Relaxed structures from a DFT study of MoO2Cl2 adsorbed on bare monoclinic WO3(001)

They can include metastable forms and reference structures, such as a clean host or a free molecule. Learned potentials proposed many of the starting structures, and made any amorphous part.

A slab (Cl2MoO98W32), relaxed in r2SCAN+rVV10 with the first 64 atoms held:
133
Lattice="10.4162 0 0 -0.0416 10.4161 0 0 0 37" pbc="T T F"
O 4.424 1.112 5
O 9.318 1.441 5.007
O 9.612 6.32 5
O 4.089 6.649 5.007
W 4.149 1.048 6.661
W 9.277 1.123 6.662
O 8.126 4.812 6.746
O 2.88 4.854 6.699
W 4.048 6.331 6.662
W 9.336 6.256 6.661
O 2.897 10.02 6.746
O 8.067 10.062 6.699
O 2.665 2.281 6.782
O 5.561 5.127 6.781
O 7.852 7.489 6.782
O 0.332 10.335 6.781
O 7.856 2.3 7.171
O 0.109 2.528 7.24
O 5.28 2.561 7.194
O 0.368 5.108 7.168
O 2.628 7.508 7.171
O 5.297 7.737 7.24
O 0.051 7.769 7.194
O 5.555 10.316 7.168
W 1.564 3.659 7.407
W 6.673 3.763 7.408
W 6.751 8.867 7.407
W 1.444 8.971 7.408
O 9.296 0.739 8.964
O 3.805 1.02 8.976
O 4.067 5.947 8.964
O 8.992 6.228 8.976
O 1.916 3.687 9.095
O 6.723 4.072 9.104
O 7.103 8.895 9.095
O 1.494 9.28 9.104
W 4.215 0.994 10.665
W 9.344 1.102 10.664
O 0.459 2.131 10.727
O 5.624 2.179 10.667
O 8.207 2.538 10.728
O 0.05 4.708 10.725
W 9.402 6.202 10.665
W 4.115 6.31 10.664
O 5.646 7.339 10.727
O 0.395 7.387 10.667
O 2.978 7.746 10.728
O 5.237 9.916 10.725
O 3.039 2.491 11.233
O 5.211 4.751 11.222
O 2.626 5.152 11.223
O 8.226 7.699 11.233
O -0.018 9.959 11.222
O 7.813 10.36 11.223
W 1.601 3.622 11.293
W 6.707 3.693 11.293
O 7.883 5.107 11.284
W 6.788 8.83 11.293
W 1.478 8.902 11.293
O 2.654 10.315 11.284
O 4.554 1.029 12.857
O 9.432 1.367 12.868
O 9.741 6.237 12.857
O 4.203 6.575 12.868
O 6.738 3.24 12.973
O 1.2 3.588 12.987
O 1.512 8.457 12.98
O 6.388 8.792 12.986
W 9.467 0.91 14.547
W 4.152 0.986 14.548
O 3.069 4.715 14.545
W 4.249 6.114 14.545
O 8.252 9.92 14.544
O 2.717 2.121 14.595
O 8.327 4.66 14.595
O 5.755 5.08 14.591
W 9.337 6.184 14.563
O 7.918 7.339 14.628
O 3.101 9.872 14.594
O 0.518 10.287 14.607
O 7.966 2.075 15.115
O 5.289 2.494 15.125
O 0.495 5.12 15.121
O 2.746 7.289 15.125
O 0.082 7.7 15.136
O 5.675 10.337 15.098
O 0.13 2.437 15.179
W 6.824 3.501 15.172
W 1.54 3.611 15.166
O 5.322 7.646 15.177
W 1.603 8.711 15.157
W 6.723 8.83 15.175
O 9.443 0.529 16.712
O 3.84 0.913 16.749
O 4.274 5.718 16.712
O 9.025 6.107 16.749
O 1.992 3.559 16.845
O 6.877 3.892 16.864
O 7.105 8.844 16.868
O 1.691 9.139 16.861
O 0.469 7.327 18.305
W 9.491 0.833 18.41
W 4.204 0.987 18.436
W 4.293 6.031 18.408
W 9.426 6.203 18.447
O 0.179 4.67 18.508
O 5.651 2.091 18.554
O 8.325 2.322 18.616
O 3.112 7.538 18.557
O 0.479 2.018 18.663
O 5.661 7.259 18.667
O 5.32 9.93 18.746
O 2.812 5.023 19.036
O 8.278 7.59 18.95
W 1.69 8.697 18.993
O 0.139 9.863 18.985
O 3.085 2.324 19.078
W 1.576 3.579 19.117
O 5.384 4.681 19.052
O 8.071 4.973 19.125
O 7.993 10.245 19.107
W 6.943 3.511 19.154
W 6.789 8.778 19.183
O 2.811 10.161 19.161
O 10.039 6.304 20.571
O 1.482 8.163 20.636
O 6.887 3.155 20.803
O 1.274 3.618 20.78
O 6.579 8.669 20.852
Mo 0.534 6.701 22.006
Cl 2.767 6.288 22.324
O 10.313 8.052 22.744
Cl 10.269 5.084 23.409

A slab (Cl2MoO98W32), relaxed in r2SCAN+rVV10 with the first 64 atoms held:
133
Lattice="10.4162 0 0 -0.0416 10.4161 0 0 0 37" pbc="T T F"
O 4.424 1.112 5
O 9.318 1.441 5.007
O 9.612 6.32 5
O 4.089 6.649 5.007
W 4.149 1.048 6.661
W 9.277 1.123 6.662
O 8.126 4.812 6.746
O 2.88 4.854 6.699
W 4.048 6.331 6.662
W 9.336 6.256 6.661
O 2.897 10.02 6.746
O 8.067 10.062 6.699
O 2.665 2.281 6.782
O 5.561 5.127 6.781
O 7.852 7.489 6.782
O 0.332 10.335 6.781
O 7.856 2.3 7.171
O 0.109 2.528 7.24
O 5.28 2.561 7.194
O 0.368 5.108 7.168
O 2.628 7.508 7.171
O 5.297 7.737 7.24
O 0.051 7.769 7.194
O 5.555 10.316 7.168
W 1.564 3.659 7.407
W 6.673 3.763 7.408
W 6.751 8.867 7.407
W 1.444 8.971 7.408
O 9.296 0.739 8.964
O 3.805 1.02 8.976
O 4.067 5.947 8.964
O 8.992 6.228 8.976
O 1.916 3.687 9.095
O 6.723 4.072 9.104
O 7.103 8.895 9.095
O 1.494 9.28 9.104
W 4.215 0.994 10.665
W 9.344 1.102 10.664
O 0.459 2.131 10.727
O 5.624 2.179 10.667
O 8.207 2.538 10.728
O 0.05 4.708 10.725
W 9.402 6.202 10.665
W 4.115 6.31 10.664
O 5.646 7.339 10.727
O 0.395 7.387 10.667
O 2.978 7.746 10.728
O 5.237 9.916 10.725
O 3.039 2.491 11.233
O 5.211 4.751 11.222
O 2.626 5.152 11.223
O 8.226 7.699 11.233
O -0.018 9.959 11.222
O 7.813 10.36 11.223
W 1.601 3.622 11.293
W 6.707 3.693 11.293
O 7.883 5.107 11.284
W 6.788 8.83 11.293
W 1.478 8.902 11.293
O 2.654 10.315 11.284
O 4.554 1.029 12.857
O 9.432 1.367 12.868
O 9.741 6.237 12.857
O 4.203 6.575 12.868
O 6.736 3.245 12.974
O 1.203 3.585 12.988
O 1.509 8.458 12.979
O 6.39 8.79 12.987
W 9.463 0.912 14.547
W 4.157 0.979 14.549
O 3.069 4.713 14.545
W 4.241 6.118 14.546
O 8.252 9.92 14.543
O 2.722 2.118 14.607
O 8.325 4.662 14.599
O 5.749 5.081 14.604
W 9.343 6.181 14.561
O 7.922 7.337 14.63
O 3.1 9.87 14.591
O 0.515 10.288 14.613
O 7.967 2.08 15.111
O 5.291 2.49 15.125
O 0.497 5.117 15.118
O 2.744 7.29 15.117
O 0.081 7.697 15.139
O 5.679 10.332 15.1
O 0.133 2.436 15.184
W 6.819 3.505 15.173
W 1.544 3.606 15.172
O 5.324 7.644 15.181
W 1.599 8.716 15.163
W 6.728 8.823 15.178
O 9.431 0.53 16.712
O 3.853 0.894 16.749
O 4.245 5.728 16.72
O 9.038 6.095 16.754
O 1.993 3.566 16.853
O 6.871 3.885 16.868
O 7.122 8.832 16.87
O 1.692 9.133 16.863
O 0.472 7.322 18.338
W 9.486 0.851 18.407
W 4.221 0.953 18.436
W 4.283 6.05 18.415
W 9.448 6.169 18.445
O 0.192 4.664 18.538
O 0.482 2.019 18.637
O 5.65 2.081 18.566
O 8.315 2.312 18.621
O 3.104 7.523 18.603
O 5.672 7.248 18.651
O 5.339 9.909 18.729
O 8.297 7.564 18.979
W 1.667 8.707 19.037
O 0.141 9.872 18.997
O 3.092 2.302 19.078
W 1.612 3.556 19.137
O 5.377 4.68 19.06
O 2.821 5.005 19.079
O 8.068 4.96 19.111
O 8.004 10.23 19.116
W 6.92 3.518 19.157
W 6.822 8.757 19.181
O 2.826 10.151 19.166
O 10.022 6.248 20.623
O 1.48 8.224 20.683
O 6.881 3.163 20.808
O 1.279 3.543 20.794
O 6.584 8.649 20.848
Mo 0.304 6.75 22.12
Cl 2.457 6.147 22.452
Cl 9.912 8.744 22.781
O 9.987 5.76 23.242

A slab (Cl2MoO98W32), relaxed in r2SCAN+rVV10 with the first 64 atoms held:
133
Lattice="10.4162 0 0 -0.0416 10.4161 0 0 0 37" pbc="T T F"
O 4.424 1.112 5
O 9.318 1.441 5.007
O 9.612 6.32 5
O 4.089 6.649 5.007
W 4.149 1.048 6.661
W 9.277 1.123 6.662
O 8.126 4.812 6.746
O 2.88 4.854 6.699
W 4.048 6.331 6.662
W 9.336 6.256 6.661
O 2.897 10.02 6.746
O 8.067 10.062 6.699
O 2.665 2.281 6.782
O 5.561 5.127 6.781
O 7.852 7.489 6.782
O 0.332 10.335 6.781
O 7.856 2.3 7.171
O 0.109 2.528 7.24
O 5.28 2.561 7.194
O 0.368 5.108 7.168
O 2.628 7.508 7.171
O 5.297 7.737 7.24
O 0.051 7.769 7.194
O 5.555 10.316 7.168
W 1.564 3.659 7.407
W 6.673 3.763 7.408
W 6.751 8.867 7.407
W 1.444 8.971 7.408
O 9.296 0.739 8.964
O 3.805 1.02 8.976
O 4.067 5.947 8.964
O 8.992 6.228 8.976
O 1.916 3.687 9.095
O 6.723 4.072 9.104
O 7.103 8.895 9.095
O 1.494 9.28 9.104
W 4.215 0.994 10.665
W 9.344 1.102 10.664
O 0.459 2.131 10.727
O 5.624 2.179 10.667
O 8.207 2.538 10.728
O 0.05 4.708 10.725
W 9.402 6.202 10.665
W 4.115 6.31 10.664
O 5.646 7.339 10.727
O 0.395 7.387 10.667
O 2.978 7.746 10.728
O 5.237 9.916 10.725
O 3.039 2.491 11.233
O 5.211 4.751 11.222
O 2.626 5.152 11.223
O 8.226 7.699 11.233
O -0.018 9.959 11.222
O 7.813 10.36 11.223
W 1.601 3.622 11.293
W 6.707 3.693 11.293
O 7.883 5.107 11.284
W 6.788 8.83 11.293
W 1.478 8.902 11.293
O 2.654 10.315 11.284
O 4.554 1.029 12.857
O 9.432 1.367 12.868
O 9.741 6.237 12.857
O 4.203 6.575 12.868
O 6.735 3.246 12.975
O 1.203 3.584 12.988
O 1.507 8.459 12.979
O 6.391 8.789 12.987
W 9.46 0.915 14.548
W 4.158 0.977 14.549
O 3.069 4.714 14.546
W 4.238 6.121 14.547
O 8.251 9.921 14.541
O 2.723 2.118 14.607
O 8.324 4.663 14.599
O 5.747 5.083 14.604
W 9.344 6.179 14.562
O 7.922 7.336 14.632
O 3.098 9.87 14.59
O 0.512 10.29 14.617
O 7.965 2.084 15.111
O 5.29 2.49 15.125
O 0.498 5.117 15.118
O 2.743 7.293 15.116
O 0.08 7.697 15.14
O 5.68 10.331 15.099
O 0.132 2.437 15.183
W 6.815 3.508 15.173
W 1.546 3.604 15.172
O 5.324 7.645 15.182
W 1.595 8.718 15.163
W 6.73 8.821 15.178
O 9.42 0.538 16.712
O 3.855 0.888 16.749
O 4.238 5.736 16.72
O 9.04 6.091 16.754
O 1.994 3.561 16.853
O 6.862 3.893 16.867
O 7.127 8.832 16.869
O 1.687 9.136 16.863
O 0.469 7.324 18.338
W 4.227 0.941 18.434
W 9.463 0.875 18.404
W 4.265 6.074 18.412
W 9.458 6.155 18.444
O 0.195 4.659 18.531
O 0.474 2.019 18.641
O 5.641 2.09 18.564
O 8.297 2.319 18.604
O 5.673 7.252 18.644
O 3.093 7.524 18.596
O 5.347 9.91 18.722
O 8.301 7.558 18.986
W 1.639 8.727 19.039
O 0.134 9.882 19.001
O 3.088 2.291 19.085
W 1.624 3.546 19.139
O 5.369 4.697 19.075
O 2.82 4.999 19.074
O 8.068 4.959 19.111
O 8.006 10.229 19.124
W 6.892 3.538 19.158
W 6.835 8.746 19.182
O 2.829 10.146 19.165
O 10.036 6.235 20.622
O 1.471 8.23 20.683
O 6.873 3.166 20.805
O 1.282 3.545 20.794
O 6.582 8.641 20.847
Mo 0.34 6.72 22.114
Cl 2.508 6.144 22.404
Cl 9.932 8.69 22.826
O 10.059 5.701 23.233

A slab (Cl2MoO98W32), relaxed in r2SCAN+rVV10 with the first 64 atoms held:
133
Lattice="10.4162 0 0 -0.0416 10.4161 0 0 0 37" pbc="T T F"
O 4.424 1.112 5
O 9.318 1.441 5.007
O 9.612 6.32 5
O 4.089 6.649 5.007
W 4.149 1.048 6.661
W 9.277 1.123 6.662
O 8.126 4.812 6.746
O 2.88 4.854 6.699
W 4.048 6.331 6.662
W 9.336 6.256 6.661
O 2.897 10.02 6.746
O 8.067 10.062 6.699
O 2.665 2.281 6.782
O 5.561 5.127 6.781
O 7.852 7.489 6.782
O 0.332 10.335 6.781
O 7.856 2.3 7.171
O 0.109 2.528 7.24
O 5.28 2.561 7.194
O 0.368 5.108 7.168
O 2.628 7.508 7.171
O 5.297 7.737 7.24
O 0.051 7.769 7.194
O 5.555 10.316 7.168
W 1.564 3.659 7.407
W 6.673 3.763 7.408
W 6.751 8.867 7.407
W 1.444 8.971 7.408
O 9.296 0.739 8.964
O 3.805 1.02 8.976
O 4.067 5.947 8.964
O 8.992 6.228 8.976
O 1.916 3.687 9.095
O 6.723 4.072 9.104
O 7.103 8.895 9.095
O 1.494 9.28 9.104
W 4.215 0.994 10.665
W 9.344 1.102 10.664
O 0.459 2.131 10.727
O 5.624 2.179 10.667
O 8.207 2.538 10.728
O 0.05 4.708 10.725
W 9.402 6.202 10.665
W 4.115 6.31 10.664
O 5.646 7.339 10.727
O 0.395 7.387 10.667
O 2.978 7.746 10.728
O 5.237 9.916 10.725
O 3.039 2.491 11.233
O 5.211 4.751 11.222
O 2.626 5.152 11.223
O 8.226 7.699 11.233
O -0.018 9.959 11.222
O 7.813 10.36 11.223
W 1.601 3.622 11.293
W 6.707 3.693 11.293
O 7.883 5.107 11.284
W 6.788 8.83 11.293
W 1.478 8.902 11.293
O 2.654 10.315 11.284
O 4.554 1.029 12.857
O 9.432 1.367 12.868
O 9.741 6.237 12.857
O 4.203 6.575 12.868
O 6.736 3.248 12.975
O 1.203 3.59 12.988
O 1.511 8.458 12.98
O 6.391 8.791 12.986
W 9.461 0.916 14.548
O 8.255 9.918 14.544
W 4.157 0.985 14.55
O 2.724 2.127 14.604
O 3.068 4.725 14.564
O 8.326 4.663 14.596
O 5.749 5.087 14.611
W 4.245 6.128 14.555
W 9.34 6.184 14.556
O 7.916 7.334 14.629
O 3.097 9.877 14.598
O 0.514 10.293 14.604
O 7.963 2.079 15.11
O 5.292 2.498 15.126
O 0.491 5.123 15.117
O 2.742 7.301 15.129
O 0.074 7.7 15.128
O 5.684 10.339 15.096
O 0.128 2.44 15.175
W 6.822 3.509 15.176
W 1.54 3.612 15.167
O 5.32 7.654 15.178
W 1.592 8.72 15.155
W 6.73 8.829 15.179
O 9.433 0.531 16.718
O 3.874 0.904 16.734
O 4.268 5.756 16.754
O 9.029 6.103 16.754
O 1.967 3.563 16.851
O 6.895 3.897 16.868
O 7.125 8.83 16.869
O 1.644 9.145 16.858
W 9.476 0.844 18.416
W 4.249 0.977 18.419
W 9.434 6.172 18.437
O 0.454 7.307 18.428
O 5.689 2.091 18.536
W 4.263 6.061 18.459
O 3.09 7.584 18.473
O 0.5 2.01 18.637
O 8.346 2.335 18.642
O 0.156 4.672 18.603
O 5.669 7.271 18.672
O 5.342 9.927 18.74
O 3.135 2.344 19.049
O 5.378 4.678 19.04
O 2.768 5.029 19.01
O 8.299 7.563 19.011
W 1.702 8.74 19.002
O 0.146 9.876 19.024
W 1.605 3.53 19.124
O 2.819 10.205 19.121
O 8 10.236 19.096
W 6.925 3.531 19.166
O 8.067 4.988 19.158
W 6.811 8.746 19.196
O 1.677 8.222 20.659
O 6.86 3.162 20.809
O 1.34 3.506 20.79
O 6.591 8.678 20.865
Cl 10.071 6.257 21.372
Cl 4.02 6.625 21.354
Mo 1.819 6.642 22.223
O 1.962 5.19 23.043
O 1.729 7.778 23.438
